Relaxed surfaces of Pt (P63/mmc)

Miller indices refer to the conventional cell with roughly a = 2.8 Å, c = 13.9 Å. A slab's termination, or an adsorbate's site, needn't be the most stable one. Unless it was free, the lattice is the bulk crystal's, which may come from another functional.

A (0001) slab (Pt6), relaxed in r2SCAN with the first 2 atoms held:
6
Lattice="2.7646 0 0 -1.3823 2.3942 0 0 0 25.7844" pbc="T T F"
Pt 0 1.596 11.73
Pt 0 0 14.055
Pt 0 0 7.135
Pt 1.382 0.798 9.445
Pt 0 1.596 16.369
Pt 1.382 0.798 18.681

A (10-10) slab (Pt30), relaxed in r2SCAN with the first 12 atoms held:
30
Lattice="2.7646 0 0 0 13.8895 0 0 0 26.191" pbc="T T F"
Pt 1.382 8.092 11.1
Pt 1.382 12.742 11.1
Pt 0 3.472 11.898
Pt 0 10.417 11.898
Pt 1.382 1.147 12.696
Pt 1.382 5.797 12.696
Pt 0 8.092 13.495
Pt 0 12.742 13.495
Pt 1.382 3.472 14.293
Pt 1.382 10.417 14.293
Pt 0 1.147 15.091
Pt 0 5.797 15.091
Pt 0 3.472 7.389
Pt 1.382 1.095 7.918
Pt 1.382 5.849 7.918
Pt 0 8.122 8.657
Pt 0 12.713 8.657
Pt 1.382 10.417 9.358
Pt 1.382 3.472 9.669
Pt 0 1.113 10.325
Pt 0 5.831 10.325
Pt 1.382 8.058 15.866
Pt 1.382 12.776 15.866
Pt 0 10.417 16.522
Pt 0 3.472 16.833
Pt 1.382 1.177 17.534
Pt 1.382 5.768 17.534
Pt 0 8.04 18.273
Pt 0 12.794 18.273
Pt 1.382 10.417 18.802

A (10-13) slab (Pt30), relaxed in r2SCAN:
30
Lattice="2.7646 0 0 1.3823 15.6367 0 0 0 23.79" pbc="T T F"
Pt 2.765 9.34 7.251
Pt 1.382 11.716 7.44
Pt 2.765 6.49 7.552
Pt 2.765 3.671 7.846
Pt 2.765 14.055 7.761
Pt 2.765 0.769 8.191
Pt 1.382 8.167 9.278
Pt 1.382 5.286 9.571
Pt 2.765 10.649 9.663
Pt 1.382 2.493 9.897
Pt 1.382 13.03 9.97
Pt 2.765 15.392 10.377
Pt 2.765 7 11.301
Pt 2.765 4.211 11.688
Pt 1.382 9.454 11.718
Pt 2.765 1.528 12.102
Pt 2.765 11.922 12.072
Pt 1.382 14.376 12.489
Pt 1.382 5.984 13.413
Pt 2.765 8.345 13.82
Pt 1.382 3.246 13.893
Pt 1.382 10.727 14.127
Pt 1.382 0.453 14.219
Pt 2.765 13.208 14.512
Pt 2.765 4.97 15.599
Pt 2.765 2.068 15.944
Pt 1.382 7.321 16.029
Pt 1.382 14.886 16.238
Pt 2.765 9.66 16.35
Pt 1.382 12.036 16.539

A (10-11) slab (Pt30), relaxed in r2SCAN with the first 10 atoms held:
30
Lattice="2.7646 0 0 1.3823 14.0943 0 0 0 24.8408" pbc="T T F"
Pt 1.382 4.764 10.653
Pt 2.765 9.452 10.651
Pt 1.382 2.202 11.831
Pt 2.765 6.89 11.829
Pt 1.382 13.869 12.222
Pt 2.765 11.472 12.619
Pt 2.765 4.357 13.012
Pt 1.382 9.046 13.01
Pt 2.765 1.795 14.19
Pt 1.382 6.483 14.188
Pt 1.383 3.034 7.345
Pt 2.765 7.894 7.354
Pt 2.765 0.648 7.499
Pt 2.765 12.4 7.84
Pt 2.765 5.272 8.128
Pt 1.383 10.079 8.071
Pt 1.383 7.281 9.543
Pt 2.765 2.618 9.608
Pt 1.382 0.16 9.887
Pt 1.382 11.853 10.255
Pt 2.765 13.488 14.585
Pt 1.382 11.088 14.954
Pt 2.764 8.629 15.233
Pt 1.382 3.967 15.297
Pt 2.764 5.975 16.713
Pt 1.381 1.169 16.77
Pt 1.382 12.942 17.001
Pt 2.765 10.599 17.341
Pt 2.764 3.353 17.487
Pt 1.382 8.214 17.496

A (10-12) slab (Pt30), relaxed in r2SCAN with the first 8 atoms held:
30
Lattice="2.7646 0 0 0 14.6917 0 0 0 24.7762" pbc="T T F"
Pt 1.382 6.35 10.876
Pt 1.382 3.66 11.637
Pt 1.382 0.942 12.388
Pt 0 8.288 12.388
Pt 1.382 10.746 12.391
Pt 0 13.175 12.385
Pt 0 5.569 13.139
Pt 0 2.88 13.9
Pt 1.382 5.274 7.36
Pt 0 0.064 7.811
Pt 1.382 12.385 7.807
Pt 1.382 2.481 7.938
Pt 0 10.031 7.941
Pt 0 7.34 8.402
Pt 0 4.42 9.453
Pt 1.382 9.023 10.123
Pt 1.382 13.955 10.121
Pt 0 1.672 10.187
Pt 0 11.557 10.168
Pt 1.382 7.558 14.59
Pt 1.382 12.364 14.609
Pt 0 0.206 14.653
Pt 0 9.966 14.655
Pt 1.382 4.809 15.323
Pt 1.382 1.889 16.375
Pt 0 6.749 16.838
Pt 1.382 13.89 16.836
Pt 1.382 9.166 16.965
Pt 0 11.536 16.97
Pt 0 3.956 17.416

A (30-31) slab (Pt78), relaxed in r2SCAN with the first 32 atoms held:
78
Lattice="2.7646 0 0 1.3823 41.7372 0 0 0 25.7729" pbc="T T F"
Pt 2.765 40.363 10.829
Pt 2.765 14.829 10.96
Pt 1.382 31.063 11.094
Pt 2.765 19.471 11.227
Pt 1.382 7.85 11.359
Pt 1.382 37.996 11.492
Pt 1.382 12.492 11.626
Pt 2.765 28.696 11.757
Pt 2.765 3.192 11.891
Pt 2.765 33.338 12.024
Pt 1.382 21.716 12.156
Pt 2.765 10.125 12.289
Pt 1.382 26.359 12.422
Pt 1.382 0.825 12.554
Pt 2.765 17.059 12.687
Pt 1.382 5.467 12.821
Pt 1.382 35.583 12.952
Pt 2.765 23.992 13.086
Pt 1.382 40.226 13.219
Pt 1.382 14.692 13.351
Pt 2.765 30.925 13.484
Pt 1.382 19.334 13.617
Pt 2.765 7.712 13.749
Pt 2.765 37.858 13.882
Pt 2.765 12.355 14.016
Pt 1.382 28.558 14.147
Pt 1.382 3.055 14.281
Pt 1.382 33.201 14.414
Pt 2.765 21.579 14.546
Pt 1.382 9.988 14.679
Pt 2.765 26.222 14.813
Pt 2.765 0.688 14.944
Pt 2.765 3.58 7.376
Pt 2.765 33.884 7.501
Pt 1.382 1.186 7.771
Pt 1.382 5.893 8.057
Pt 2.765 17.35 8.18
Pt 1.382 36.113 8.185
Pt 1.382 40.624 8.366
Pt 1.382 14.945 8.559
Pt 1.382 19.69 8.842
Pt 2.765 31.159 8.759
Pt 2.765 8.092 8.944
Pt 2.765 38.305 8.941
Pt 2.765 12.647 9.198
Pt 1.382 28.793 9.336
Pt 1.382 3.37 9.655
Pt 2.765 21.896 9.748
Pt 1.382 33.475 9.718
Pt 1.382 10.316 9.787
Pt 2.765 26.505 10.003
Pt 2.765 0.964 10.19
Pt 2.765 5.659 10.443
Pt 1.382 17.191 10.45
Pt 1.382 24.156 10.587
Pt 2.765 35.782 10.576
Pt 1.382 16.908 15.188
Pt 1.382 23.863 15.323
Pt 2.765 35.41 15.318
Pt 2.765 5.301 15.377
Pt 2.765 40.12 15.598
Pt 2.765 14.565 15.766
Pt 2.765 19.167 16.028
Pt 1.382 30.775 15.99
Pt 1.382 37.727 16.104
Pt 1.382 7.534 16.174
Pt 1.382 12.273 16.429
Pt 2.765 2.816 16.648
Pt 2.765 28.433 16.569
Pt 2.765 9.866 16.933
Pt 1.382 21.377 16.934
Pt 2.765 33.013 16.853
Pt 1.382 26.132 17.209
Pt 1.382 0.561 17.417
Pt 2.765 23.724 17.592
Pt 1.382 35.234 17.717
Pt 1.382 39.992 18.003
Pt 2.765 37.579 18.378

A (31-40) slab (Pt96), relaxed in r2SCAN with the first 40 atoms held:
96
Lattice="9.9679 0 0 0 13.8895 0 0 0 25.5086" pbc="T T F"
Pt 2.3 8.092 10.652
Pt 2.3 12.742 10.652
Pt 8.051 1.147 10.873
Pt 8.051 5.797 10.873
Pt 3.834 3.472 11.094
Pt 3.834 10.417 11.094
Pt 9.584 8.092 11.316
Pt 9.584 12.742 11.316
Pt 5.367 1.147 11.537
Pt 5.367 5.797 11.537
Pt 1.15 3.472 11.758
Pt 1.15 10.417 11.758
Pt 6.901 8.092 11.98
Pt 6.901 12.742 11.98
Pt 2.684 1.147 12.201
Pt 2.684 5.797 12.201
Pt 8.434 3.472 12.422
Pt 8.434 10.417 12.422
Pt 4.217 8.092 12.644
Pt 4.217 12.742 12.644
Pt 0 1.147 12.865
Pt 0 5.797 12.865
Pt 5.751 3.472 13.086
Pt 5.751 10.417 13.086
Pt 1.534 8.092 13.308
Pt 1.534 12.742 13.308
Pt 7.284 1.147 13.529
Pt 7.284 5.797 13.529
Pt 3.067 3.472 13.75
Pt 3.067 10.417 13.75
Pt 8.818 8.092 13.972
Pt 8.818 12.742 13.972
Pt 4.601 1.147 14.193
Pt 4.601 5.797 14.193
Pt 0.383 3.472 14.414
Pt 0.383 10.417 14.414
Pt 6.134 8.092 14.636
Pt 6.134 12.742 14.636
Pt 1.917 1.147 14.857
Pt 1.917 5.797 14.857
Pt 0.032 3.472 7.466
Pt 1.427 1.105 7.756
Pt 1.427 5.84 7.756
Pt 7.399 3.472 8.038
Pt 2.879 8.125 8.127
Pt 2.879 12.709 8.127
Pt 8.775 1.097 8.204
Pt 8.775 5.848 8.204
Pt 4.842 3.472 8.562
Pt 0.233 8.137 8.619
Pt 4.258 10.417 8.567
Pt 0.233 12.698 8.619
Pt 6.2 1.113 8.81
Pt 6.2 5.832 8.81
Pt 2.247 3.472 8.874
Pt 1.623 10.417 8.888
Pt 7.642 8.097 9.283
Pt 7.642 12.737 9.283
Pt 3.579 1.146 9.393
Pt 3.579 5.799 9.393
Pt 9.067 10.417 9.652
Pt 5.027 8.082 9.838
Pt 5.027 12.752 9.838
Pt 9.307 3.472 9.939
Pt 0.813 1.151 10.28
Pt 0.813 5.794 10.28
Pt 6.461 10.417 10.289
Pt 6.551 3.472 10.591
Pt 7.634 10.417 14.918
Pt 7.724 3.472 15.22
Pt 3.404 8.095 15.229
Pt 3.404 12.739 15.229
Pt 4.878 10.417 15.569
Pt 9.158 1.137 15.67
Pt 9.158 5.808 15.67
Pt 5.118 3.472 15.856
Pt 0.638 8.091 16.115
Pt 0.638 12.744 16.115
Pt 6.543 1.152 16.225
Pt 6.543 5.793 16.225
Pt 2.594 3.472 16.62
Pt 1.97 10.417 16.635
Pt 7.985 8.058 16.699
Pt 7.985 12.776 16.699
Pt 3.984 1.192 16.89
Pt 9.927 3.472 16.942
Pt 3.984 5.753 16.89
Pt 9.343 10.417 16.947
Pt 5.41 8.042 17.304
Pt 5.41 12.793 17.304
Pt 1.338 1.18 17.382
Pt 1.338 5.765 17.382
Pt 6.786 10.417 17.47
Pt 2.79 8.05 17.752
Pt 2.79 12.784 17.752
Pt 4.185 10.417 18.042

A (20-23) slab (Pt54), relaxed in r2SCAN with the first 18 atoms held:
54
Lattice="2.7646 0 0 1.3823 28.6925 0 0 0 24.0714" pbc="T T F"
Pt 2.765 16.809 10.587
Pt 2.765 4.814 10.783
Pt 1.382 14.358 10.778
Pt 2.765 11.937 10.976
Pt 1.382 21.481 10.971
Pt 1.382 9.486 11.166
Pt 2.765 2.163 11.746
Pt 1.382 18.86 11.942
Pt 2.765 28.405 11.937
Pt 1.382 6.836 12.13
Pt 1.382 25.983 12.135
Pt 2.765 23.533 12.325
Pt 1.382 16.21 12.905
Pt 1.382 4.214 13.101
Pt 2.765 13.759 13.096
Pt 1.382 11.338 13.294
Pt 2.765 20.882 13.289
Pt 2.765 8.887 13.484
Pt 1.382 0.913 7.276
Pt 2.765 3.318 7.324
Pt 1.382 27.24 7.447
Pt 1.382 20.138 7.504
Pt 1.382 8.192 7.742
Pt 2.765 24.896 7.76
Pt 1.382 5.494 8.325
Pt 1.382 17.442 8.292
Pt 2.765 15.02 8.418
Pt 2.765 22.249 8.468
Pt 1.382 12.654 8.623
Pt 2.765 10.305 8.697
Pt 2.765 0.326 9.627
Pt 1.382 2.764 9.554
Pt 2.765 19.471 9.683
Pt 2.765 7.402 9.875
Pt 2.765 26.619 9.855
Pt 1.382 24.1 10.016
Pt 1.382 1.595 14.055
Pt 2.765 18.294 14.197
Pt 1.382 27.769 14.216
Pt 2.765 6.225 14.388
Pt 2.765 25.37 14.444
Pt 1.382 22.932 14.517
Pt 1.382 13.042 15.448
Pt 2.765 15.391 15.374
Pt 2.765 3.447 15.604
Pt 2.765 10.676 15.654
Pt 1.382 20.202 15.747
Pt 1.382 8.254 15.779
Pt 2.765 0.799 16.312
Pt 1.382 17.503 16.33
Pt 1.382 5.557 16.568
Pt 2.765 27.148 16.624
Pt 2.765 22.378 16.747
Pt 1.382 24.783 16.795
